Relaxed surfaces of FeIr4 (I4/m)

Miller indices refer to the conventional cell with roughly a = 6.0 Å, c = 3.9 Å. A slab's termination, or an adsorbate's site, needn't be the most stable one. Unless it was free, the lattice is the bulk crystal's, which may come from another functional.

A (121) slab (8 Fe and 32 Ir atoms), relaxed in RPBE:
40
Lattice="7.2086 0 0 -3.118 8.893 0 0 0 20.9962" pbc="T T F"
Ir 5.685 0.31 7.218
Ir 1.031 1.167 7.245
Ir 3.607 2.041 7.224
Ir -1.046 3.001 7.221
Fe 1.521 3.861 7.162
Ir 4.126 4.756 7.218
Ir -0.528 5.614 7.245
Ir 2.048 6.488 7.224
Ir -2.605 7.447 7.221
Fe -0.039 8.307 7.162
Ir 2.576 0.863 9.395
Ir 5.157 1.778 9.397
Ir 0.497 2.658 9.39
Ir 3.065 3.57 9.374
Fe 5.646 4.43 9.391
Ir 1.017 5.31 9.395
Ir 3.598 6.225 9.397
Ir -1.062 7.105 9.39
Ir 1.506 8.017 9.374
Fe 4.087 8.876 9.391
Fe 4.107 0.606 11.606
Ir 6.688 1.466 11.622
Ir 2.047 2.378 11.607
Ir 4.596 3.257 11.599
Ir -0.031 4.173 11.601
Fe 2.548 5.052 11.606
Ir 5.129 5.912 11.622
Ir 0.488 6.824 11.607
Ir 3.037 7.704 11.599
Ir -1.59 8.619 11.601
Ir 5.627 0.28 13.778
Fe 1.024 1.175 13.834
Ir 3.59 2.035 13.775
Ir 6.146 2.995 13.772
Ir 1.513 3.868 13.752
Ir 4.068 4.726 13.778
Fe -0.535 5.621 13.834
Ir 2.031 6.482 13.775
Ir 4.587 7.441 13.772
Ir -0.046 8.315 13.752

A (121) slab with C added as an adsorbate (1 C, 8 Fe and 32 Ir atoms), relaxed in RPBE with the first 20 atoms held:
41
Lattice="7.2086 0 0 -3.118 8.893 0 0 0 20.9962" pbc="T T F"
Fe 1.521 3.861 5.912
Fe -0.039 8.307 5.912
Ir 5.685 0.31 5.968
Ir 1.031 1.167 5.995
Ir 3.607 2.041 5.974
Ir -1.046 3.001 5.971
Ir 4.126 4.756 5.968
Ir -0.528 5.614 5.995
Ir 2.048 6.488 5.974
Ir -2.605 7.447 5.971
Ir 2.576 0.863 8.145
Ir 5.157 1.778 8.147
Ir 0.497 2.658 8.14
Ir 3.065 3.57 8.124
Fe 5.646 4.43 8.141
Ir 1.017 5.31 8.145
Ir 3.598 6.225 8.147
Ir -1.062 7.105 8.14
Ir 1.506 8.017 8.124
Fe 4.087 8.876 8.141
Fe 4.115 0.608 10.343
Fe 2.546 5.05 10.336
Ir -1.586 8.62 10.345
Ir 6.689 1.468 10.362
Ir 2.047 2.393 10.368
Ir 4.587 3.266 10.351
Ir -0.017 4.174 10.352
Ir 5.123 5.918 10.386
Ir 0.492 6.813 10.354
Ir 3.042 7.684 10.361
Ir 5.638 0.295 12.537
Ir 3.598 1.992 12.509
Ir 6.131 2.973 12.539
Ir -2.59 7.484 12.518
Ir -0.039 8.316 12.496
Fe 1.027 1.156 12.592
Ir 1.444 3.784 12.575
Ir 4.148 4.712 12.607
Fe -0.591 5.645 12.579
Ir 1.999 6.568 12.604
C 2.518 5.014 13.636

A (121) slab with CH3 added as an adsorbate (1 C, 8 Fe, 3 H and 32 Ir atoms, net moment 0.2 μB), relaxed in RPBE with the first 20 atoms held:
44
Lattice="7.2086 0 0 -3.118 8.893 0 0 0 20.9962" pbc="T T F"
Fe 1.521 3.861 5.912
Fe -0.039 8.307 5.912
Ir 5.685 0.31 5.968
Ir 1.031 1.167 5.995
Ir 3.607 2.041 5.974
Ir -1.046 3.001 5.971
Ir 4.126 4.756 5.968
Ir -0.528 5.614 5.995
Ir 2.048 6.488 5.974
Ir -2.605 7.447 5.971
Ir 2.576 0.863 8.145
Ir 5.157 1.778 8.147
Ir 0.497 2.658 8.14
Ir 3.065 3.57 8.124
Fe 5.646 4.43 8.141
Ir 1.017 5.31 8.145
Ir 3.598 6.225 8.147
Ir -1.062 7.105 8.14
Ir 1.506 8.017 8.124
Fe 4.087 8.876 8.141
Fe 2.553 5.049 10.347
Ir 3.037 7.708 10.341
Ir -1.589 8.626 10.349
Fe 4.096 0.622 10.366
Ir 6.686 1.473 10.37
Ir 2.057 2.373 10.37
Ir 4.588 3.238 10.354
Ir -0.037 4.167 10.354
Ir 5.125 5.908 10.37
Ir 0.484 6.828 10.35
Ir 5.628 0.284 12.51
Ir 6.142 2.997 12.518
Ir 1.499 3.894 12.493
Ir 4.064 4.739 12.522
Ir 2.027 6.489 12.519
Ir 4.578 7.439 12.518
Ir -0.045 8.285 12.486
Fe 1.009 1.175 12.557
Fe -0.537 5.627 12.58
Ir 3.585 2.067 12.694
C 3.399 1.884 14.819
H 2.864 0.975 15.124
H 4.413 1.853 15.237
H 2.87 2.762 15.207

A (121) slab with H added as an adsorbate (8 Fe, 1 H and 32 Ir atoms, net moment 0.2 μB), relaxed in RPBE with the first 20 atoms held:
41
Lattice="7.2086 0 0 -3.118 8.893 0 0 0 20.9962" pbc="T T F"
Fe 1.521 3.861 5.912
Fe -0.039 8.307 5.912
Ir 5.685 0.31 5.968
Ir 1.031 1.167 5.995
Ir 3.607 2.041 5.974
Ir -1.046 3.001 5.971
Ir 4.126 4.756 5.968
Ir -0.528 5.614 5.995
Ir 2.048 6.488 5.974
Ir -2.605 7.447 5.971
Ir 2.576 0.863 8.145
Ir 5.157 1.778 8.147
Ir 0.497 2.658 8.14
Ir 3.065 3.57 8.124
Fe 5.646 4.43 8.141
Ir 1.017 5.31 8.145
Ir 3.598 6.225 8.147
Ir -1.062 7.105 8.14
Ir 1.506 8.017 8.124
Fe 4.087 8.876 8.141
Ir 4.593 3.244 10.346
Ir 3.038 7.708 10.347
Fe 4.101 0.612 10.357
Ir 6.688 1.471 10.373
Ir 2.05 2.376 10.357
Ir -0.036 4.165 10.36
Fe 2.553 5.048 10.351
Ir 5.125 5.907 10.374
Ir 0.483 6.829 10.356
Ir -1.589 8.624 10.351
Ir 5.63 0.279 12.517
Ir 6.139 2.993 12.522
Ir 1.502 3.887 12.498
Ir 4.066 4.732 12.525
Ir 2.029 6.485 12.52
Ir 4.582 7.436 12.521
Ir -0.041 8.285 12.492
Fe 1.013 1.173 12.578
Ir 3.58 2.054 12.623
Fe -0.538 5.619 12.584
H 3.349 1.791 14.188

A (121) slab with H added as an adsorbate (8 Fe, 1 H and 32 Ir atoms, net moment 0.2 μB), relaxed in RPBE with the first 20 atoms held:
41
Lattice="7.2086 0 0 -3.118 8.893 0 0 0 20.9962" pbc="T T F"
Fe 1.521 3.861 5.912
Fe -0.039 8.307 5.912
Ir 5.685 0.31 5.968
Ir 1.031 1.167 5.995
Ir 3.607 2.041 5.974
Ir -1.046 3.001 5.971
Ir 4.126 4.756 5.968
Ir -0.528 5.614 5.995
Ir 2.048 6.488 5.974
Ir -2.605 7.447 5.971
Ir 2.576 0.863 8.145
Ir 5.157 1.778 8.147
Ir 0.497 2.658 8.14
Ir 3.065 3.57 8.124
Fe 5.646 4.43 8.141
Ir 1.017 5.31 8.145
Ir 3.598 6.225 8.147
Ir -1.062 7.105 8.14
Ir 1.506 8.017 8.124
Fe 4.087 8.876 8.141
Fe 4.112 0.606 10.34
Ir 4.6 3.257 10.346
Ir 3.038 7.703 10.333
Ir 6.694 1.463 10.368
Ir 2.051 2.374 10.353
Ir -0.026 4.172 10.352
Fe 2.55 5.053 10.351
Ir 5.131 5.917 10.373
Ir 0.489 6.828 10.36
Ir -1.582 8.613 10.359
Ir 5.618 0.271 12.514
Ir 3.6 2.042 12.52
Ir 6.148 2.99 12.519
Ir 1.514 3.866 12.499
Ir 4.063 4.708 12.527
Ir 2.056 6.473 12.516
Ir -0.021 8.336 12.545
Fe 1.024 1.186 12.582
Fe -0.526 5.584 12.576
Ir 4.561 7.437 12.559
H -1.189 7.499 13.626

A (121) slab with O added as an adsorbate (8 Fe, 32 Ir and 1 O atoms, net moment 0.7 μB), relaxed in RPBE with the first 20 atoms held:
41
Lattice="7.2086 0 0 -3.118 8.893 0 0 0 20.9962" pbc="T T F"
Fe 1.521 3.861 5.912
Fe -0.039 8.307 5.912
Ir 5.685 0.31 5.968
Ir 1.031 1.167 5.995
Ir 3.607 2.041 5.974
Ir -1.046 3.001 5.971
Ir 4.126 4.756 5.968
Ir -0.528 5.614 5.995
Ir 2.048 6.488 5.974
Ir -2.605 7.447 5.971
Ir 2.576 0.863 8.145
Ir 5.157 1.778 8.147
Ir 0.497 2.658 8.14
Ir 3.065 3.57 8.124
Fe 5.646 4.43 8.141
Ir 1.017 5.31 8.145
Ir 3.598 6.225 8.147
Ir -1.062 7.105 8.14
Ir 1.506 8.017 8.124
Fe 4.087 8.876 8.141
Fe 4.11 0.612 10.348
Ir 2.053 2.384 10.35
Ir 4.599 3.261 10.339
Ir -0.034 4.168 10.345
Ir 3.049 7.713 10.343
Ir -1.587 8.619 10.345
Ir 6.676 1.491 10.376
Fe 2.562 5.061 10.358
Ir 5.126 5.909 10.366
Ir 0.493 6.822 10.357
Ir 5.628 0.313 12.52
Ir 3.541 1.993 12.515
Ir 1.576 3.883 12.476
Ir 2.04 6.498 12.517
Ir -2.62 7.498 12.518
Ir -0.034 8.294 12.498
Fe 1.013 1.209 12.575
Ir -1.02 2.948 12.571
Ir 4.05 4.773 12.596
Fe -0.498 5.645 12.649
O -1.52 4.491 13.811

A (121) slab with O added as an adsorbate (8 Fe, 32 Ir and 1 O atoms, net moment 0.1 μB), relaxed in RPBE with the first 20 atoms held:
41
Lattice="7.2086 0 0 -3.118 8.893 0 0 0 20.9962" pbc="T T F"
Fe 1.521 3.861 5.912
Fe -0.039 8.307 5.912
Ir 5.685 0.31 5.968
Ir 1.031 1.167 5.995
Ir 3.607 2.041 5.974
Ir -1.046 3.001 5.971
Ir 4.126 4.756 5.968
Ir -0.528 5.614 5.995
Ir 2.048 6.488 5.974
Ir -2.605 7.447 5.971
Ir 2.576 0.863 8.145
Ir 5.157 1.778 8.147
Ir 0.497 2.658 8.14
Ir 3.065 3.57 8.124
Fe 5.646 4.43 8.141
Ir 1.017 5.31 8.145
Ir 3.598 6.225 8.147
Ir -1.062 7.105 8.14
Ir 1.506 8.017 8.124
Fe 4.087 8.876 8.141
Fe 4.105 0.606 10.341
Ir 4.609 3.263 10.337
Ir -0.031 4.168 10.326
Ir 3.036 7.708 10.336
Ir -1.586 8.617 10.345
Ir -0.519 1.486 10.372
Ir 2.044 2.4 10.367
Fe 2.533 5.048 10.364
Ir -2.073 5.912 10.38
Ir 0.487 6.82 10.356
Ir 5.617 0.288 12.522
Ir 3.6 2.037 12.518
Ir 3.996 4.728 12.492
Ir 2.053 6.53 12.514
Ir 4.589 7.435 12.518
Ir -0.046 8.315 12.493
Fe 1.032 1.12 12.567
Ir 6.117 2.937 12.587
Ir 1.541 3.829 12.594
Fe -0.57 5.693 12.644
O -0.071 4.182 13.788
